Relaxed structures: Pm-3m PrMg(100) on P-31m CaSb2O6(10-11)

7 cells of PrMg(100) on 3 of CaSb2O6(10-11), with [011] along [1-210]; the film is strained by +4.7% and −5.0% in the plane and +0.6% along its normal. The learned potential PET-MAD placed the film on the substrate, for up to three pairs of terminations. DFT then relaxed up to 6 Å on each side of the interface, with the rest of the substrate held and the rest of the film rigid, and the same atoms of each slab alone.

The interface (18 Ca, 21 Mg, 108 O, 21 Pr and 36 Sb atoms), relaxed in r2SCAN+rVV10:
204
Lattice="5.2529 0 0 -2.6265 20.2558 0 0 0 44.8" pbc="T T F"
O 3.698 1.977 6.775
O 1.072 8.729 6.775
O -1.555 15.481 6.775
O 1.981 5.963 6.914
O -0.645 12.715 6.914
O 1.981 19.467 6.914
Sb -0.069 0.883 7.502
O 0.947 2.647 7.531
Sb 2.557 7.635 7.502
O 3.573 9.399 7.531
Sb -0.069 14.387 7.502
O 0.947 16.151 7.531
Ca 0.154 4.924 7.906
Ca 2.78 11.676 7.906
Ca 0.154 18.428 7.906
O 1.723 0.292 8.141
O -0.904 7.044 8.141
O 1.723 13.796 8.141
Sb 2.632 2.077 8.417
Sb 0.006 8.829 8.417
Sb 2.632 15.581 8.417
O 3.327 3.91 8.842
O 0.701 10.662 8.842
O -1.926 17.414 8.842
O 4.249 1.152 9.206
O 1.623 7.904 9.206
O -1.004 14.656 9.206
O 0.967 5.018 10.089
O 3.593 11.77 10.089
O 0.967 18.522 10.089
O 1.895 2.295 10.272
O -0.731 9.047 10.272
O 1.895 15.799 10.272
Sb 2.631 4.1 10.7
Sb 0.005 10.852 10.7
Sb 2.631 17.604 10.7
O 3.588 5.831 10.987
O 0.962 12.583 10.987
O -1.665 19.335 10.987
Ca 0.007 1.252 11.306
Ca 2.633 8.004 11.306
Ca 0.007 14.756 11.306
O 4.285 3.405 11.567
O 1.659 10.157 11.567
O -0.967 16.909 11.567
Sb 0 5.131 11.833
Sb 2.626 11.883 11.833
Sb 0 18.634 11.833
O 3.32 0.207 12.218
O 0.694 6.959 12.218
O 3.32 13.711 12.218
O 1.66 4.218 12.452
O -0.966 10.97 12.452
O 1.66 17.722 12.452
O 0.966 1.334 13.455
O 3.593 8.086 13.455
O 0.966 14.838 13.455
O 4.559 5.346 13.689
O 1.933 12.098 13.689
O -0.694 18.85 13.689
Sb 2.626 0.422 14.074
Sb 0 7.174 14.074
Sb 2.626 13.926 14.074
O 3.593 2.144 14.343
O 0.966 8.896 14.343
O -1.66 15.648 14.343
Ca 2.626 4.309 14.634
Ca 0 11.061 14.634
Ca 2.626 17.813 14.634
O 1.66 6.474 14.925
O -0.966 13.225 14.925
O 1.66 19.977 14.925
Sb 0 1.444 15.195
Sb 2.626 8.196 15.195
Sb 0 14.947 15.195
O 0.694 3.272 15.58
O 3.32 10.024 15.58
O 0.694 16.776 15.58
O 1.66 0.531 15.814
O 4.287 7.283 15.814
O 1.66 14.035 15.814
O 3.593 4.399 16.817
O 0.966 11.151 16.817
O -1.66 17.903 16.817
O 4.559 1.659 17.05
O 1.932 8.411 17.05
O -0.694 15.163 17.05
Sb 0 3.487 17.436
Sb 2.626 10.239 17.436
Sb 0 16.991 17.436
O 0.966 5.209 17.705
O 3.593 11.961 17.705
O 0.966 18.713 17.705
Ca 2.626 0.622 17.996
Ca 0 7.374 17.996
Ca 2.626 14.126 17.996
O 1.66 2.787 18.287
O -0.966 9.539 18.287
O 1.66 16.29 18.287
Sb 2.627 4.509 18.556
Sb 0 11.261 18.556
Sb 2.626 18.012 18.556
O 3.32 6.337 18.942
O 0.694 13.089 18.942
O -1.933 19.841 18.942
O 4.287 3.596 19.175
O 1.66 10.348 19.175
O -0.966 17.1 19.175
O 3.593 0.712 20.178
O 0.966 7.464 20.178
O -1.66 14.216 20.178
O 1.932 4.724 20.412
O -0.694 11.476 20.412
O 1.933 18.228 20.412
Sb 2.609 6.559 20.778
Sb 0.004 13.316 20.778
Sb -2.594 20.039 20.783
O 0.978 1.544 21.126
O 3.578 8.258 21.059
O 0.965 15.049 21.076
Ca -0.097 3.647 21.287
Ca 2.668 10.515 21.544
Ca 0.087 17.214 21.52
O -0.915 19.346 21.546
O 4.247 5.805 21.65
O 1.648 12.648 21.67
Sb 2.661 0.795 21.924
Sb -0.03 7.537 21.912
Sb 2.64 14.377 21.921
O 0.762 9.305 22.287
O -1.814 16.144 22.33
O 1.604 6.535 22.505
O -0.998 13.344 22.488
O 1.716 20.137 22.507
O 3.336 2.594 22.606
O 2.034 0.717 23.738
O -0.777 7.748 23.712
O 1.17 17.24 23.733
O 3.585 10.345 23.84
O 2.018 14.579 23.773
Sb 0.068 9.639 24.105
O 1.013 11.28 24.293
Sb 2.893 16.386 24.258
Ca 0.179 13.425 24.423
O -1.379 18.115 24.351
Sb 2.645 2.49 24.547
Ca 2.624 6.563 24.535
Ca -2.551 20.191 24.605
O 3 4.282 25.049
O -0.912 15.367 25.11
O 0.9 2.308 25.279
O 1.259 8.611 25.254
Sb 0.407 17.919 25.499
O 3.76 1.404 25.682
Pr 2.545 10.484 25.987
O 2.19 16.717 26.09
Sb 0.074 5.684 26.548
O -0.402 10.473 26.646
Sb 2.026 13.413 27.037
Pr -0.013 2.445 27.34
Pr -1.263 15.847 27.392
Pr 2.703 0.089 27.468
O 0.408 0.153 27.577
Pr 0.226 8.518 27.699
Pr 2.685 4.89 27.786
O 2.5 8.912 27.848
O 2.582 2.537 27.888
Pr -0.502 12.274 28.258
O -0.901 14.365 29.341
Mg -2.466 19.863 29.573
Mg 0.064 5.429 29.785
Mg 2.758 8.731 29.805
Mg 2.438 14.023 29.785
Mg 0.478 17.607 29.787
Mg 2.684 2.461 29.899
Mg 0.205 10.699 30.697
Pr -0.111 14.328 31.552
Pr 0.076 2.62 31.925
Pr 2.716 5.448 31.909
Pr 0.145 19.987 31.898
Pr 0.102 8.042 32.002
Pr 2.763 17.116 31.953
Pr 2.752 11.341 32.199
Mg 2.724 2.579 33.903
Mg 0.097 5.473 33.903
Mg 2.724 8.366 33.903
Mg 0.097 11.26 33.903
Mg 2.724 14.154 33.903
Mg 0.098 17.047 33.903
Mg -2.529 19.941 33.903
Pr 0.097 2.578 35.945
Pr 2.724 5.471 35.945
Pr 0.097 8.365 35.945
Pr 2.724 11.259 35.945
Pr 0.097 14.152 35.945
Pr 2.724 17.046 35.945
Pr 0.097 19.94 35.945
Mg 2.726 2.574 38.011
Mg 0.1 5.468 38.011
Mg 2.726 8.362 38.011
Mg 0.1 11.255 38.011
Mg 2.726 14.149 38.011
Mg 0.1 17.043 38.011
Mg -2.527 19.937 38.011

The strained slab of Pm-3m PrMg(100) alone (21 Mg and 21 Pr atoms), relaxed in r2SCAN+rVV10:
42
Lattice="5.2529 0 0 -2.6265 20.2558 0 0 0 24" pbc="T T F"
Pr 0.334 0.78 7.173
Pr 2.961 3.674 7.173
Pr 0.334 6.568 7.173
Pr 2.961 9.461 7.173
Pr 0.334 12.355 7.173
Pr 2.961 15.249 7.173
Pr 0.334 18.142 7.173
Mg 2.961 0.78 9.042
Mg 0.334 3.674 9.042
Mg 2.961 6.568 9.042
Mg 0.334 9.461 9.042
Mg 2.961 12.355 9.042
Mg 0.334 15.249 9.042
Mg -2.292 18.142 9.042
Pr 0.334 0.78 10.963
Pr 2.961 3.674 10.963
Pr 0.334 6.568 10.963
Pr 2.961 9.462 10.963
Pr 0.334 12.355 10.963
Pr 2.961 15.249 10.963
Pr 0.334 18.143 10.963
Mg 2.961 0.781 12.912
Mg 0.334 3.674 12.912
Mg 2.961 6.568 12.912
Mg 0.334 9.462 12.912
Mg 2.961 12.355 12.912
Mg 0.334 15.249 12.912
Mg -2.292 18.143 12.912
Pr 0.334 0.779 14.954
Pr 2.96 3.673 14.954
Pr 0.334 6.567 14.954
Pr 2.96 9.46 14.954
Pr 0.334 12.354 14.954
Pr 2.96 15.248 14.954
Pr 0.334 18.141 14.954
Mg 2.963 0.776 17.021
Mg 0.336 3.67 17.021
Mg 2.963 6.564 17.021
Mg 0.336 9.457 17.021
Mg 2.963 12.351 17.021
Mg 0.336 15.245 17.021
Mg -2.29 18.138 17.021

The interface (18 Ca, 21 Mg, 108 O, 21 Pr and 36 Sb atoms), relaxed in r2SCAN+rVV10:
204
Lattice="5.2529 0 0 -2.6265 20.2558 0 0 0 44.8" pbc="T T F"
O 3.698 1.977 7.189
O 1.072 8.729 7.189
O -1.555 15.481 7.189
O 1.981 5.963 7.328
O -0.645 12.715 7.328
O 1.981 19.467 7.328
Sb -0.069 0.883 7.916
O 0.947 2.647 7.945
Sb 2.557 7.635 7.916
O 3.573 9.399 7.945
Sb -0.069 14.387 7.916
O 0.947 16.151 7.945
Ca 0.154 4.924 8.32
Ca 2.78 11.676 8.32
Ca 0.154 18.428 8.32
O 1.723 0.292 8.555
O -0.904 7.044 8.555
O 1.723 13.796 8.555
Sb 2.632 2.077 8.83
Sb 0.006 8.829 8.83
Sb 2.632 15.581 8.83
O 3.327 3.91 9.256
O 0.701 10.662 9.256
O -1.926 17.414 9.256
O 4.249 1.152 9.62
O 1.623 7.904 9.62
O -1.004 14.656 9.62
O 0.967 5.018 10.502
O 3.593 11.77 10.502
O 0.967 18.522 10.502
O 1.895 2.295 10.686
O -0.731 9.047 10.686
O 1.895 15.799 10.686
Sb 2.631 4.1 11.113
Sb 0.005 10.852 11.113
Sb 2.631 17.604 11.113
O 3.588 5.831 11.401
O 0.962 12.583 11.401
O -1.665 19.335 11.401
Ca 0.007 1.252 11.72
Ca 2.633 8.004 11.72
Ca 0.007 14.756 11.72
O 4.285 3.405 11.98
O 1.659 10.157 11.98
O -0.967 16.909 11.98
Sb 0 5.131 12.247
Sb 2.626 11.883 12.247
Sb 0 18.634 12.247
O 3.32 0.207 12.632
O 0.694 6.959 12.632
O 3.32 13.711 12.632
O 1.66 4.218 12.866
O -0.966 10.97 12.866
O 1.66 17.722 12.866
O 0.966 1.334 13.869
O 3.593 8.086 13.869
O 0.966 14.838 13.869
O 4.559 5.346 14.103
O 1.933 12.098 14.103
O -0.694 18.85 14.103
Sb 2.626 0.422 14.488
Sb 0 7.174 14.488
Sb 2.626 13.926 14.488
O 3.593 2.144 14.757
O 0.966 8.896 14.757
O -1.66 15.648 14.757
Ca 2.626 4.309 15.048
Ca 0 11.061 15.048
Ca 2.626 17.813 15.048
O 1.66 6.474 15.339
O -0.966 13.225 15.339
O 1.66 19.977 15.339
Sb 0 1.444 15.608
Sb 2.626 8.196 15.608
Sb 0 14.947 15.608
O 0.694 3.272 15.994
O 3.32 10.024 15.994
O 0.694 16.776 15.994
O 1.66 0.531 16.227
O 4.287 7.283 16.227
O 1.66 14.035 16.227
O 3.593 4.399 17.23
O 0.966 11.151 17.23
O -1.66 17.903 17.23
O 4.559 1.659 17.464
O 1.932 8.411 17.464
O -0.694 15.163 17.464
Sb 0 3.487 17.849
Sb 2.626 10.239 17.849
Sb 0 16.991 17.849
O 0.966 5.209 18.119
O 3.593 11.961 18.119
O 0.966 18.713 18.119
Ca 2.626 0.622 18.41
Ca 0 7.374 18.41
Ca 2.626 14.126 18.41
O 1.66 2.787 18.701
O -0.966 9.539 18.701
O 1.66 16.29 18.701
Sb 2.627 4.509 18.97
Sb 0 11.261 18.97
Sb 2.626 18.012 18.97
O 3.32 6.337 19.355
O 0.694 13.089 19.355
O -1.933 19.841 19.355
O 4.287 3.596 19.589
O 1.66 10.348 19.589
O -0.966 17.1 19.589
O 3.593 0.712 20.592
O 0.966 7.464 20.592
O -1.66 14.216 20.592
O 1.932 4.724 20.826
O -0.694 11.476 20.826
O 1.933 18.228 20.826
Sb 2.617 6.55 21.177
Sb -0.004 13.315 21.175
Sb 2.616 20.059 21.174
O 0.974 1.535 21.513
O 3.567 8.278 21.509
O 0.977 15.024 21.567
Ca 0.175 3.717 21.925
Ca 2.649 10.479 21.898
O 4.246 5.833 22.079
O 1.586 12.603 22.151
Ca 0.278 17.222 22.216
O -1.051 19.372 22.195
Sb -0.031 7.558 22.324
Sb 2.617 0.862 22.386
Sb 2.656 14.329 22.364
O 3.515 2.624 22.762
O -1.072 13.15 22.825
O -1.652 15.981 22.826
O 1.608 6.618 22.869
O 0.634 9.347 22.888
O 1.56 20.046 22.865
O 1.515 4.094 24.139
O 1.92 0.962 24.23
O -0.727 7.55 24.214
O 1.702 17.299 24.215
O 2.085 14.377 24.262
O 3.542 10.246 24.381
Ca -2.44 19.365 24.511
Sb 3.048 3.133 24.641
Ca 0.127 13.132 24.622
Ca 2.539 6.323 24.838
Sb -0.009 9.299 24.791
Sb 3.051 16.102 24.825
O 0.894 11.044 25.22
O -0.593 15.091 25.213
O -1.116 17.777 25.347
O 4.186 1.905 25.496
O 3.896 4.666 25.451
O 1.641 8.441 25.485
Mg 2.864 0.595 25.915
Sb 2.636 10.475 26.183
O 3.622 12.262 26.298
O 1.361 19.356 26.264
O -0.676 9.392 26.69
O 2.691 15.591 26.817
Mg -0.453 15.248 27.1
Sb -0.107 18.052 27.128
Mg -0.673 5.315 27.158
Mg 2.422 13.591 27.217
Mg 1.597 7.785 27.336
Mg -0.11 11.372 27.268
O 3.135 6.609 27.584
Mg 2.385 19.74 27.862
Sb 1.784 2.038 28.065
Pr -0.896 8.124 29.002
Pr 2.074 16.403 29.005
Pr 1.911 5.2 29.142
O 4.578 4.754 29.209
Pr 4.481 2.443 29.646
Pr 2.12 10.946 29.597
Pr -0.36 13.51 29.846
Pr -0.525 19.452 29.825
Mg 4.563 5.314 31.258
Mg 1.911 7.912 31.345
Mg -0.581 16.501 31.444
Mg -0.561 10.642 31.548
Mg 2.065 19.482 31.538
Mg 1.94 2.153 31.594
Mg 2.147 13.876 31.592
Pr 4.648 2.139 33.468
Pr 2.022 5.032 33.468
Pr -0.605 7.926 33.468
Pr 2.022 10.819 33.468
Pr -0.605 13.713 33.468
Pr 2.022 16.607 33.468
Pr -0.605 19.501 33.468
Mg 2.024 2.139 35.484
Mg -0.602 5.032 35.484
Mg 2.024 7.926 35.484
Mg -0.602 10.82 35.484
Mg 2.024 13.713 35.484
Mg -0.602 16.607 35.484
Mg 2.024 19.501 35.484
Pr 4.65 2.136 37.392
Pr 2.023 5.029 37.392
Pr -0.603 7.923 37.392
Pr 2.023 10.817 37.392
Pr -0.603 13.711 37.392
Pr 2.023 16.604 37.392
Pr -0.603 19.498 37.392

The strained slab of Pm-3m PrMg(100) alone (21 Mg and 21 Pr atoms), relaxed in r2SCAN+rVV10:
42
Lattice="5.2529 0 0 -2.6265 20.2558 0 0 0 24" pbc="T T F"
Mg 1.906 2.005 7.115
Mg 4.533 5.016 7.114
Mg 1.906 7.821 7.12
Mg -0.72 10.761 7.118
Mg 1.906 13.651 7.121
Mg -0.72 16.488 7.116
Mg 1.907 19.476 7.117
Pr 4.533 2.066 9.178
Pr 1.906 4.959 9.179
Pr -0.72 7.852 9.181
Pr 1.906 10.747 9.183
Pr -0.72 13.638 9.183
Pr 1.906 16.532 9.181
Pr -0.72 19.426 9.179
Mg 1.906 2.059 11.151
Mg 4.532 4.964 11.151
Mg 1.906 7.849 11.153
Mg -0.72 10.746 11.153
Mg 1.906 13.642 11.155
Mg -0.72 16.529 11.152
Mg 1.906 19.433 11.152
Pr 4.532 2.065 13.11
Pr 1.906 4.959 13.11
Pr -0.721 7.853 13.11
Pr 1.906 10.746 13.11
Pr -0.721 13.64 13.11
Pr 1.906 16.534 13.11
Pr -0.721 19.427 13.11
Mg 1.909 2.065 15.126
Mg 4.535 4.959 15.126
Mg 1.908 7.853 15.126
Mg -0.718 10.746 15.126
Mg 1.908 13.64 15.126
Mg -0.718 16.534 15.126
Mg 1.908 19.427 15.126
Pr 4.534 2.062 17.034
Pr 1.908 4.956 17.034
Pr -0.719 7.85 17.034
Pr 1.908 10.744 17.034
Pr -0.719 13.637 17.034
Pr 1.908 16.531 17.034
Pr -0.719 19.425 17.034
